Relaxed point defects in YPt5Si (P4/mmm)

Each is one defect in a periodic cell, named by the atoms that it adds and removes. Nearby atoms may have rearranged, and its site needn't be the most stable one. Unless it was free, the lattice is the bulk crystal's, which may come from another functional.

One Y vacancy (Pt40Si8Y7), relaxed in r2SCAN:
55
Lattice="0 -8.0177 7.1708 -8.0177 0 7.1708 -16.0354 -16.0354 14.3417" pbc="T T T"
Si -1.998 -1.998 3.568
Pt -2.003 -4.011 5.022
Pt -4.011 -2.003 5.022
Y -8.018 -8.018 7.171
Y -3.984 -8.018 7.171
Pt -1.889 -6.129 7.171
Pt -6.013 -6.013 7.171
Y -8.018 -3.984 7.171
Y -4.009 -4.009 7.171
Pt -6.129 -1.889 7.171
Pt -8.018 -10.026 9.329
Pt -4.007 -10.02 9.319
Pt -10.026 -8.018 9.329
Pt -6.01 -8.018 9.329
Pt -8.018 -6.01 9.329
Pt -10.02 -4.007 9.319
Si -10.016 -10.016 10.773
Si -6.019 -10.016 10.773
Si -10.016 -6.019 10.773
Pt -10.02 -12.024 12.193
Pt -6.015 -12.024 12.193
Pt -12.024 -10.02 12.193
Pt -8.018 -9.978 12.217
Pt -9.978 -8.018 12.217
Pt -6.058 -8.018 12.217
Pt -8.018 -6.058 12.217
Pt -12.024 -6.015 12.193
Y -12.052 -16.035 14.342
Pt -14.146 -14.146 14.342
Pt -10.022 -14.031 14.342
Y -16.035 -12.052 14.342
Y -12.027 -12.027 14.342
Pt -14.031 -10.022 14.342
Pt -9.907 -9.907 14.342
Pt -16.035 -17.995 16.466
Pt -12.029 -18.038 16.49
Pt -17.995 -16.035 16.466
Pt -14.075 -16.035 16.466
Pt -16.035 -14.075 16.466
Pt -12.029 -14.033 16.49
Pt -18.038 -12.029 16.49
Pt -14.033 -12.029 16.49
Si -14.037 -18.034 17.91
Si -18.034 -14.037 17.91
Si -14.037 -14.037 17.91
Pt -14.033 -20.046 19.364
Pt -16.035 -18.044 19.354
Pt -18.044 -16.035 19.354
Pt -14.027 -16.035 19.354
Pt -20.046 -14.033 19.364
Pt -16.035 -14.027 19.354
Pt -18.04 -18.04 21.512
Pt -20.042 -22.051 23.661
Pt -22.051 -20.042 23.661
Si -22.055 -22.055 25.115

One Pt vacancy (Pt39Si8Y8), relaxed in r2SCAN:
55
Lattice="0 -8.0177 7.1708 -8.0177 0 7.1708 -16.0354 -16.0354 14.3417" pbc="T T T"
Si -2.004 -2.004 3.585
Pt -1.992 -4.011 5.029
Pt -4.011 -1.992 5.029
Pt -6.013 -6.013 7.171
Pt -8.015 -10.034 9.313
Pt -4.011 -10.034 9.313
Pt -10.034 -8.015 9.313
Pt -6.013 -8.018 9.298
Pt -8.018 -6.013 9.298
Pt -10.034 -4.011 9.313
Si -10.022 -10.022 10.756
Si -6.013 -10.022 10.756
Si -10.022 -6.013 10.756
Si -6.013 -6.013 10.75
Pt -10.034 -12.029 12.2
Pt -6.013 -12.026 12.215
Pt -12.029 -10.034 12.2
Pt -8.015 -10.01 12.2
Pt -10.01 -8.015 12.2
Pt -6.013 -8.012 12.167
Pt -12.026 -6.013 12.215
Pt -8.012 -6.013 12.167
Y -15.973 -15.973 14.342
Y -12.089 -15.973 14.342
Pt -10.049 -14.031 14.342
Y -15.973 -12.089 14.342
Y -12.089 -12.089 14.342
Y -8.027 -12.017 14.342
Pt -14.031 -10.049 14.342
Pt -10.022 -10.022 14.342
Y -12.017 -8.027 14.342
Pt -16.033 -18.028 16.484
Pt -12.029 -18.028 16.484
Pt -18.028 -16.033 16.484
Pt -14.031 -16.03 16.516
Pt -16.03 -14.031 16.516
Pt -12.032 -14.031 16.516
Pt -18.028 -12.029 16.484
Pt -14.031 -12.032 16.516
Si -14.031 -18.04 17.927
Si -18.04 -14.031 17.927
Si -14.031 -14.031 17.933
Pt -14.031 -20.05 19.338
Pt -20.05 -14.031 19.338
Pt -16.033 -18.052 19.37
Pt -18.052 -16.033 19.37
Pt -14.031 -16.036 19.386
Pt -16.036 -14.031 19.386
Pt -18.013 -22.049 21.512
Y -20.035 -20.035 21.512
Pt -22.049 -18.013 21.512
Pt -18.04 -18.04 21.512
Y -16.045 -16.045 21.512
Pt -20.044 -22.049 23.639
Pt -22.049 -20.044 23.639

One Si vacancy (Pt40Si7Y8), relaxed in r2SCAN:
55
Lattice="0 -8.0177 7.1708 -8.0177 0 7.1708 -16.0354 -16.0354 14.3417" pbc="T T T"
Si -2.004 -2.004 3.585
Pt -2.002 -4.011 5.019
Pt -4.011 -2.002 5.019
Y -4.017 -4.017 7.145
Pt -6.013 -6.013 7.154
Pt -2.004 -6.013 7.171
Pt -6.013 -2.004 7.171
Pt -8.016 -10.02 9.322
Pt -4.011 -10.02 9.322
Pt -10.02 -8.016 9.322
Pt -6.013 -8.026 9.323
Pt -8.026 -6.013 9.323
Pt -10.02 -4.011 9.322
Si -6.013 -10.077 10.756
Si -10.022 -10.022 10.756
Si -10.077 -6.013 10.756
Si -6.013 -6.013 10.756
Pt -6.013 -12.077 12.167
Pt -10.024 -12.028 12.19
Pt -12.028 -10.024 12.19
Pt -8.016 -10.02 12.19
Pt -10.02 -8.016 12.19
Pt -6.013 -8.026 12.19
Pt -12.077 -6.013 12.167
Pt -8.026 -6.013 12.19
Pt -10.022 -14.031 14.342
Y -8.009 -12.035 14.316
Pt -14.031 -10.022 14.342
Pt -10.022 -10.022 14.342
Y -12.035 -8.009 14.316
Y -16.027 -16.027 14.368
Y -12.035 -16.027 14.368
Pt -14.031 -14.031 14.358
Y -16.027 -12.035 14.368
Y -12.035 -12.035 14.368
Pt -16.034 -18.042 16.493
Pt -12.028 -18.042 16.493
Pt -18.042 -16.034 16.493
Pt -14.031 -15.985 16.517
Pt -15.985 -14.031 16.517
Pt -12.077 -14.031 16.517
Pt -14.031 -12.077 16.517
Pt -18.042 -12.028 16.493
Si -14.031 -17.985 17.927
Si -17.985 -14.031 17.927
Pt -14.031 -15.985 19.337
Pt -15.985 -14.031 19.337
Pt -14.031 -20.036 19.361
Pt -16.034 -18.042 19.361
Pt -18.042 -16.034 19.361
Pt -20.036 -14.031 19.361
Pt -18.04 -18.04 21.512
Y -16.027 -16.027 21.487
Pt -20.036 -22.049 23.664
Pt -22.049 -20.036 23.664
